Relaxed structures: P4/mbm Mo3B2(110) on Fm-3m MgO(100)

3 cells of Mo3B2(110) on 9 of MgO(100), with [1-11] along [011]; the film is strained by +1.0% and −2.6% in the plane and +0.7% along its normal. The learned potential PET-MAD placed the film on the substrate, for up to three pairs of terminations. DFT then relaxed up to 6 Å on each side of the interface, with the rest of the substrate held and the rest of the film rigid, and the same atoms of each slab alone.

The interface (36 B, 81 Mg, 54 Mo and 81 O atoms), relaxed in r2SCAN+rVV10:
252
Lattice="-8.8772 0 0 -2.9591 -8.8772 0 0 0 44.8" pbc="T T F"
O -10.359 -7.398 7.104
O -7.4 -7.398 7.104
O -4.441 -7.398 7.104
Mg -8.88 -5.918 7.12
Mg -5.921 -5.918 7.12
Mg -2.962 -5.918 7.12
O -7.4 -4.439 7.104
O -4.441 -4.439 7.104
O -1.482 -4.439 7.104
Mg -8.88 -2.959 7.12
Mg -5.921 -2.959 7.12
Mg -2.962 -2.959 7.12
O -7.4 -1.48 7.104
O -4.441 -1.48 7.104
O -1.482 -1.48 7.104
Mg -5.921 0 7.12
Mg -2.962 0 7.12
Mg -0.003 0 7.12
Mg -10.359 -7.398 9.208
Mg -7.4 -7.398 9.208
Mg -4.441 -7.398 9.208
O -8.88 -5.919 9.227
O -5.921 -5.919 9.227
O -2.962 -5.919 9.227
Mg -7.4 -4.439 9.208
Mg -4.441 -4.439 9.208
Mg -1.482 -4.439 9.208
O -8.88 -2.96 9.227
O -5.921 -2.96 9.227
O -2.962 -2.96 9.227
Mg -7.4 -1.48 9.208
Mg -4.441 -1.48 9.208
Mg -1.482 -1.48 9.208
O -5.921 -0.001 9.227
O -2.962 -0.001 9.227
O -0.003 -0.001 9.227
O -10.358 -7.398 11.32
O -7.4 -7.398 11.32
O -4.44 -7.398 11.32
Mg -8.879 -5.918 11.303
Mg -5.92 -5.918 11.303
Mg -2.961 -5.918 11.303
O -7.4 -4.439 11.32
O -4.44 -4.439 11.32
O -1.481 -4.439 11.32
Mg -8.879 -2.959 11.303
Mg -5.92 -2.959 11.303
Mg -2.961 -2.959 11.303
O -7.4 -1.48 11.32
O -4.44 -1.48 11.32
O -1.481 -1.48 11.32
Mg -5.92 0 11.303
Mg -2.961 0 11.303
Mg -0.002 0 11.303
Mg -10.357 -7.398 13.403
Mg -7.398 -7.398 13.403
Mg -4.439 -7.398 13.403
O -8.877 -5.918 13.403
O -5.918 -5.918 13.403
O -2.959 -5.918 13.403
Mg -7.398 -4.439 13.403
Mg -4.439 -4.439 13.403
Mg -1.48 -4.439 13.403
O -8.877 -2.959 13.403
O -5.918 -2.959 13.403
O -2.959 -2.959 13.403
Mg -7.398 -1.48 13.403
Mg -4.439 -1.48 13.403
Mg -1.48 -1.48 13.403
O -5.918 0 13.403
O -2.959 0 13.403
O 0 0 13.403
O -10.357 -7.398 15.495
O -7.398 -7.398 15.495
O -4.439 -7.398 15.495
Mg -8.877 -5.918 15.495
Mg -5.918 -5.918 15.495
Mg -2.959 -5.918 15.495
O -7.398 -4.439 15.495
O -4.439 -4.439 15.495
O -1.48 -4.439 15.495
Mg -8.877 -2.959 15.495
Mg -5.918 -2.959 15.495
Mg -2.959 -2.959 15.495
O -7.398 -1.48 15.495
O -4.439 -1.48 15.495
O -1.48 -1.48 15.495
Mg -5.918 0 15.495
Mg -2.959 0 15.495
Mg 0 0 15.495
Mg -10.357 -7.398 17.587
Mg -7.398 -7.398 17.587
Mg -4.439 -7.398 17.587
O -8.877 -5.918 17.587
O -5.918 -5.918 17.587
O -2.959 -5.918 17.587
Mg -7.398 -4.439 17.587
Mg -4.439 -4.439 17.587
Mg -1.48 -4.439 17.587
O -8.877 -2.959 17.587
O -5.918 -2.959 17.587
O -2.959 -2.959 17.587
Mg -7.398 -1.48 17.587
Mg -4.439 -1.48 17.587
Mg -1.48 -1.48 17.587
O -5.918 0 17.587
O -2.959 0 17.587
O 0 0 17.587
Mg -8.873 -8.875 19.686
O -10.355 -7.387 19.686
O -7.398 -7.389 19.684
O -4.437 -7.398 19.69
Mg -8.864 -5.914 19.681
Mg -5.918 -5.914 19.694
Mg -2.969 -5.925 19.684
O -7.399 -4.433 19.69
O -4.438 -4.444 19.69
O -1.479 -4.439 19.671
Mg -8.867 -2.952 19.684
Mg -5.918 -2.963 19.694
Mg -2.972 -2.964 19.681
O -7.399 -1.479 19.69
O -4.439 -1.488 19.684
O -1.481 -1.49 19.686
Mg -2.963 -0.003 19.686
Mg 0 0 19.692
Mg -1.48 -4.439 21.695
O -8.871 -8.86 21.76
Mg -10.335 -7.398 21.772
Mg -7.375 -7.397 21.79
Mg -4.47 -7.419 21.797
O -8.884 -5.863 21.801
O -5.915 -5.915 21.798
O -2.943 -5.912 21.811
Mg -4.468 -4.46 21.82
Mg -7.369 -4.418 21.82
O -8.893 -2.965 21.813
O -5.923 -2.962 21.8
O -2.952 -3.015 21.801
Mg -7.366 -1.458 21.799
Mg -4.462 -1.48 21.791
Mg -1.5 -1.479 21.771
O -8.876 0 21.784
O -2.965 -0.018 21.759
O -7.373 -7.385 23.83
O -10.301 -7.336 23.819
O -4.463 -1.493 23.831
O -1.532 -1.539 23.817
Mg -2.96 -8.876 23.881
Mg -8.823 -8.838 23.941
O -4.466 -7.495 23.903
Mg -2.993 -6.031 23.874
Mg -8.76 -5.932 23.871
O -4.403 -4.524 23.944
O -7.436 -4.354 23.945
Mg -3.076 -2.946 23.869
Mg -8.843 -2.847 23.875
O -7.371 -1.379 23.915
Mg -3.012 -0.039 23.937
Mg -5.914 -5.954 24.089
Mg -5.921 -2.926 24.094
O -1.483 -4.44 24.269
B -1.49 -4.445 25.725
B -2.486 -7.365 26.09
B -9.377 -1.533 26.087
Mo -4.354 -8.322 26.709
Mo -3.416 -5.361 26.742
Mo -8.444 -3.535 26.744
Mo -7.505 -0.578 26.699
B -8.257 -8.591 26.788
Mo -9.489 -6.489 26.806
B -5.596 -6.233 26.811
B -7.271 -5.659 26.8
B -4.588 -3.237 26.801
B -6.263 -2.663 26.811
Mo -2.372 -2.408 26.811
B -3.602 -0.304 26.788
B -1.491 -4.448 27.627
B -2.495 -7.414 27.802
B -9.363 -1.482 27.801
Mo -6.915 -7.417 28.287
Mo -5.93 -4.448 28.289
Mo -4.946 -1.477 28.287
Mo -9.374 -8.167 28.86
Mo -4.466 -6.656 28.854
Mo -8.396 -5.197 28.857
Mo -3.463 -3.699 28.858
Mo -7.393 -2.239 28.854
Mo -2.485 -0.729 28.863
Mo -1.994 -5.926 29.526
Mo -9.865 -2.97 29.526
Mo -0.012 -0.009 29.555
B -6.421 -5.926 30.066
B -5.438 -2.97 30.066
B -4.451 -0.009 30.076
Mo -5.523 -7.925 31.034
B -10.473 -7.727 31.007
B -3.36 -7.076 31.007
Mo -8.302 -6.89 31.023
Mo -4.545 -4.962 31.028
B -9.488 -4.773 31
B -2.371 -4.123 31
Mo -7.314 -3.934 31.027
Mo -3.558 -2.006 31.023
B -8.5 -1.82 31.006
B -1.386 -1.17 31.007
Mo -6.336 -0.971 31.033
B -6.423 -5.927 31.991
B -5.437 -2.968 31.991
B -4.45 -0.009 31.991
Mo -1.985 -5.928 32.502
Mo -0.998 -2.969 32.502
Mo -0.012 -0.01 32.502
Mo -9.377 -8.151 33.151
Mo -4.455 -6.664 33.151
Mo -8.391 -5.192 33.151
Mo -3.468 -3.704 33.151
Mo -7.405 -2.233 33.151
Mo -2.482 -0.745 33.151
Mo -6.915 -7.407 33.786
Mo -5.929 -4.448 33.786
Mo -4.943 -1.489 33.786
B -2.479 -7.408 34.336
B -1.492 -4.449 34.336
B -0.506 -1.49 34.336
B -8.286 -8.563 35.288
Mo -4.372 -8.375 35.293
Mo -9.463 -6.44 35.292
B -5.547 -6.253 35.29
B -7.299 -5.604 35.288
Mo -3.385 -5.416 35.293
Mo -8.477 -3.481 35.292
B -4.561 -3.294 35.29
B -6.313 -2.645 35.288
Mo -2.399 -2.457 35.293
Mo -7.49 -0.521 35.292
B -3.575 -0.335 35.29
B -2.477 -7.41 36.212
B -1.49 -4.451 36.212
B -0.504 -1.492 36.212
Mo -6.917 -7.407 36.662
Mo -5.931 -4.448 36.662
Mo -4.944 -1.489 36.662
Mo -9.385 -8.143 37.42
Mo -4.447 -6.677 37.421
Mo -8.399 -5.184 37.42
Mo -3.461 -3.718 37.421
Mo -7.413 -2.225 37.42
Mo -2.475 -0.759 37.421
Mo -1.989 -5.928 37.819
Mo -1.003 -2.969 37.819
Mo -0.016 -0.01 37.819

The strained slab of P4/mbm Mo3B2(110) alone (36 B and 54 Mo atoms), relaxed in r2SCAN+rVV10:
90
Lattice="-8.8772 0 0 -2.9591 -8.8772 0 0 0 25.6" pbc="T T F"
B -2.476 -7.407 6.896
B -1.49 -4.448 6.896
B -0.504 -1.489 6.896
Mo -4.346 -8.39 7.6
Mo -9.484 -6.424 7.6
Mo -3.36 -5.431 7.6
Mo -8.498 -3.465 7.6
Mo -2.373 -2.472 7.599
Mo -7.511 -0.506 7.6
B -8.258 -8.576 7.662
B -5.572 -6.238 7.662
B -7.271 -5.617 7.662
B -4.586 -3.279 7.662
B -6.285 -2.658 7.662
B -3.599 -0.32 7.662
B -2.476 -7.407 8.629
B -1.49 -4.448 8.629
B -0.504 -1.489 8.629
Mo -6.915 -7.407 9.086
Mo -5.929 -4.448 9.086
Mo -4.942 -1.489 9.086
Mo -9.372 -8.152 9.73
Mo -4.458 -6.663 9.73
Mo -8.386 -5.192 9.73
Mo -3.471 -3.704 9.73
Mo -7.399 -2.233 9.73
Mo -2.485 -0.745 9.73
Mo -1.983 -5.928 10.368
Mo -0.997 -2.968 10.368
Mo -0.01 -0.009 10.368
B -6.422 -5.928 10.921
B -5.435 -2.968 10.921
B -4.449 -0.009 10.921
Mo -5.538 -7.922 11.88
B -10.472 -7.734 11.865
B -3.358 -7.08 11.865
Mo -8.291 -6.892 11.88
Mo -4.552 -4.963 11.88
B -9.485 -4.775 11.865
B -2.372 -4.121 11.865
Mo -7.305 -3.933 11.88
Mo -3.565 -2.004 11.88
B -8.499 -1.816 11.865
B -1.385 -1.162 11.865
Mo -6.319 -0.974 11.88
B -6.422 -5.927 12.85
B -5.435 -2.968 12.85
B -4.449 -0.009 12.85
Mo -1.983 -5.928 13.362
Mo -0.997 -2.969 13.362
Mo -0.01 -0.01 13.362
Mo -9.376 -8.151 14.01
Mo -4.453 -6.664 14.01
Mo -8.39 -5.192 14.01
Mo -3.467 -3.704 14.01
Mo -7.403 -2.233 14.01
Mo -2.481 -0.745 14.01
Mo -6.914 -7.407 14.646
Mo -5.928 -4.448 14.646
Mo -4.941 -1.489 14.646
B -2.477 -7.408 15.195
B -1.491 -4.449 15.195
B -0.504 -1.49 15.195
B -8.284 -8.563 16.147
B -5.546 -6.253 16.149
B -7.298 -5.604 16.147
B -4.559 -3.294 16.149
B -6.311 -2.645 16.147
B -3.573 -0.335 16.149
Mo -4.37 -8.375 16.152
Mo -9.462 -6.44 16.151
Mo -3.384 -5.416 16.152
Mo -8.475 -3.481 16.151
Mo -2.398 -2.457 16.152
Mo -7.489 -0.521 16.151
B -2.475 -7.41 17.071
B -1.489 -4.451 17.071
B -0.502 -1.492 17.071
Mo -6.915 -7.407 17.521
Mo -5.929 -4.448 17.521
Mo -4.943 -1.489 17.521
Mo -9.384 -8.143 18.28
Mo -4.446 -6.677 18.28
Mo -8.397 -5.184 18.28
Mo -3.46 -3.718 18.28
Mo -7.411 -2.225 18.28
Mo -2.473 -0.759 18.28
Mo -1.988 -5.928 18.678
Mo -1.001 -2.969 18.678
Mo -0.015 -0.01 18.678
